Relaxed structures: P21/c TaON(100) on C2/c BiVO4(010)

1 cell of TaON(100) on 1 of BiVO4(010), with [010] along [001]; the film is strained by +1.6% and −1.1% in the plane and +0.0% along its normal. The learned potential PET-MAD placed the film on the substrate, for up to three pairs of terminations. DFT then relaxed up to 6 Å on each side of the interface, with the rest of the substrate held and the rest of the film rigid, and the same atoms of each slab alone.

The interface (8 Bi, 16 N, 48 O, 16 Ta and 8 V atoms), relaxed in r2SCAN+rVV10:
96
Lattice="5.1104 0 0 0.0016 5.1177 0 0 0 56" pbc="T T F"
O 2.017 1.145 7.102
O 0.517 3.979 7.107
V 1.276 0.001 8.044
Bi 3.841 2.563 8.078
O 5.075 0.831 8.95
O 2.606 4.291 8.93
O 2.585 1.801 9.889
O 5.09 3.321 9.883
V 1.279 2.558 10.785
Bi 3.837 5.117 10.787
O 0.594 1.327 11.731
O 1.96 3.794 11.725
O 3.12 1.288 12.833
O 4.547 3.829 12.833
Bi 1.278 0 13.75
V 3.834 2.559 13.755
O 0 1.835 14.671
O 2.557 3.282 14.671
O 2.556 0.724 15.709
O 0.001 4.394 15.709
V 3.833 0 16.625
Bi 1.278 2.559 16.63
O 4.546 1.271 17.547
O 3.121 3.847 17.547
O 1.991 1.271 18.615
O 0.566 3.847 18.615
V 1.278 0 19.537
Bi 3.834 2.559 19.532
O 0.001 0.724 20.453
O 2.556 4.394 20.453
O 2.555 1.835 21.491
O 0.001 3.282 21.491
Bi 3.833 0 22.412
V 1.278 2.559 22.407
O 0.565 1.288 23.329
O 1.992 3.83 23.329
O 3.107 1.256 24.39
O 4.553 3.809 24.367
Bi 1.315 0.005 25.301
V 3.843 2.551 25.287
O 0.014 1.873 26.221
O 2.605 3.299 26.2
O 2.638 0.703 27.178
O 0.033 4.462 27.433
V 3.823 0.105 28.244
Bi 1.272 2.558 28.184
O 4.335 1.485 29.16
O 3.037 4.091 29.27
O 1.516 1.035 30.098
O 0.646 3.526 30.094
Ta 0.055 1.805 31.176
Ta 2.086 4.397 31.153
N 3.664 0.583 31.853
N 3.572 3.147 31.856
N 1.026 0.493 32.467
N 1.101 3.06 32.468
Ta 2.578 1.818 33.158
Ta 4.657 4.366 33.161
O 3.2 0.082 34.271
O 4.035 2.639 34.271
O 1.49 1.81 34.908
O 0.638 4.368 34.911
Ta 2.109 0.066 36.017
Ta 0.019 2.624 36.018
N 3.65 1.422 36.757
N 3.589 3.98 36.757
N 1.035 1.274 37.302
N 1.093 3.832 37.302
Ta 4.664 0.07 38.042
Ta 2.574 2.629 38.042
O 3.224 0.926 39.167
O 4.014 3.486 39.166
O 0.671 0.024 39.779
O 1.457 2.581 39.778
Ta 2.109 0.881 40.904
Ta 0.02 3.438 40.904
N 3.651 2.236 41.644
N 3.589 4.794 41.643
N 1.035 2.088 42.188
N 1.093 4.647 42.188
Ta 4.665 0.884 42.929
Ta 2.574 3.443 42.928
O 3.189 1.714 44.021
O 4.049 4.274 44.022
O 0.659 0.846 44.688
O 1.469 3.403 44.687
Ta 2.06 1.697 45.802
Ta 0.07 4.256 45.805
N 3.577 0.461 46.417
N 3.659 3.02 46.417
N 1.077 0.357 47.162
N 1.049 2.915 47.161
Ta 4.535 1.694 47.754
Ta 2.704 4.255 47.753
O 3.719 0.298 48.896
O 3.521 2.858 48.896

The strained slab of P21/c TaON(100) alone (16 N, 16 O and 16 Ta atoms), relaxed in r2SCAN+rVV10:
48
Lattice="5.1104 0 0 0.0016 5.1177 0 0 0 32" pbc="T T F"
O 1.243 0.68 6.596
O 0.903 3.239 6.596
Ta 0.161 1.761 7.725
Ta 1.985 4.319 7.725
N 3.665 0.56 8.319
N 3.592 3.119 8.319
N 1.041 0.459 9.066
N 1.105 3.018 9.066
Ta 2.622 1.788 9.678
Ta 4.635 4.347 9.678
O 3.218 0.064 10.789
O 4.037 2.623 10.789
O 1.505 1.781 11.444
O 0.641 4.34 11.444
Ta 2.117 0.041 12.544
Ta 0.027 2.599 12.544
N 3.658 1.397 13.284
N 3.597 3.955 13.284
N 1.043 1.249 13.828
N 1.101 3.807 13.828
Ta 4.672 0.045 14.569
Ta 2.582 2.604 14.569
O 3.232 0.901 15.694
O 4.022 3.46 15.693
O 1.465 2.556 16.305
O 0.68 5.117 16.306
Ta 2.117 0.856 17.431
Ta 0.028 3.413 17.431
N 3.658 2.211 18.17
N 3.597 4.769 18.17
N 1.043 2.063 18.715
N 1.101 4.621 18.715
Ta 4.673 0.859 19.455
Ta 2.582 3.418 19.455
O 3.197 1.689 20.548
O 4.057 4.249 20.549
O 0.667 0.821 21.214
O 1.476 3.378 21.214
Ta 2.068 1.672 22.329
Ta 0.078 4.231 22.332
N 3.585 0.436 22.944
N 3.667 2.995 22.943
N 1.085 0.332 23.689
N 1.057 2.89 23.688
Ta 4.543 1.669 24.281
Ta 2.712 4.23 24.279
O 3.727 0.273 25.423
O 3.529 2.833 25.423

The interface (8 Bi, 16 N, 48 O, 16 Ta and 8 V atoms), relaxed in r2SCAN+rVV10:
96
Lattice="5.1104 0 0 0.0016 5.1177 0 0 0 56" pbc="T T F"
O 2.406 1.825 7.097
O 0.123 3.327 7.126
V 1.275 2.559 8.053
Bi 3.843 5.098 8.084
O 0.452 1.229 8.939
O 2.111 3.873 8.95
O 3.075 1.259 9.895
O 4.592 3.86 9.896
Bi 1.28 0.001 10.799
V 3.83 2.558 10.795
O 5.068 1.871 11.735
O 2.597 3.245 11.74
O 2.556 0.724 12.827
O 0.001 4.394 12.827
V 3.833 0 13.743
Bi 1.278 2.559 13.748
O 4.546 1.271 14.665
O 3.121 3.847 14.665
O 1.991 1.271 15.732
O 0.566 3.847 15.732
Bi 3.834 2.559 16.649
V 1.278 0 16.654
O 0.001 0.724 17.57
O 2.556 4.394 17.57
O 2.555 1.835 18.609
O 0.001 3.282 18.609
Bi 3.833 0 19.53
V 1.278 2.559 19.525
O 0.565 1.288 20.447
O 1.992 3.83 20.447
O 3.12 1.288 21.515
O 4.547 3.829 21.515
Bi 1.278 0 22.431
V 3.834 2.559 22.436
O 0 1.835 23.352
O 2.557 3.282 23.352
O 2.613 0.734 24.386
O 5.102 4.404 24.404
Bi 1.287 2.533 25.273
V 3.834 5.095 25.36
O 3.108 3.734 26.143
O 4.65 1.21 26.268
O 2.196 0.934 27.094
O 0.385 3.929 27.352
V 1.289 0.03 28.19
Bi 3.859 2.528 28.207
O 0.634 1.324 29.16
O 2.274 4.187 29.222
O 4.56 3.567 30.078
O 3.543 1.131 30.177
Ta 3.087 4.433 31.148
Ta 5.109 1.829 31.18
N 1.599 3.17 31.836
N 1.494 0.603 31.863
N 4.146 0.518 32.472
N 4.069 3.092 32.464
Ta 2.593 1.844 33.15
Ta 0.516 4.388 33.16
O 1.975 0.105 34.268
O 1.139 2.662 34.263
O 3.683 1.836 34.903
O 4.539 4.393 34.91
Ta 3.06 0.089 36.013
Ta 0.041 2.649 36.013
N 1.52 1.445 36.752
N 1.582 4.005 36.753
N 4.134 1.297 37.297
N 4.077 3.857 37.297
Ta 0.504 0.094 38.038
Ta 2.596 2.653 38.038
O 1.944 0.951 39.162
O 1.156 3.509 39.163
O 4.497 0.046 39.774
O 3.713 2.607 39.775
Ta 3.06 0.903 40.9
Ta 0.041 3.463 40.9
N 1.52 2.259 41.639
N 1.582 4.819 41.639
N 4.134 2.112 42.184
N 4.077 4.671 42.184
Ta 0.504 0.908 42.924
Ta 2.597 3.467 42.924
O 1.98 1.74 44.017
O 1.121 4.297 44.017
O 4.509 0.868 44.683
O 3.702 3.429 44.683
Ta 3.111 1.721 45.801
Ta 5.103 4.28 45.798
N 1.589 0.485 46.412
N 1.509 3.044 46.413
N 4.09 0.38 47.157
N 4.12 2.94 47.158
Ta 0.634 1.72 47.748
Ta 2.467 4.277 47.75
O 1.452 0.323 48.892
O 1.651 2.881 48.892
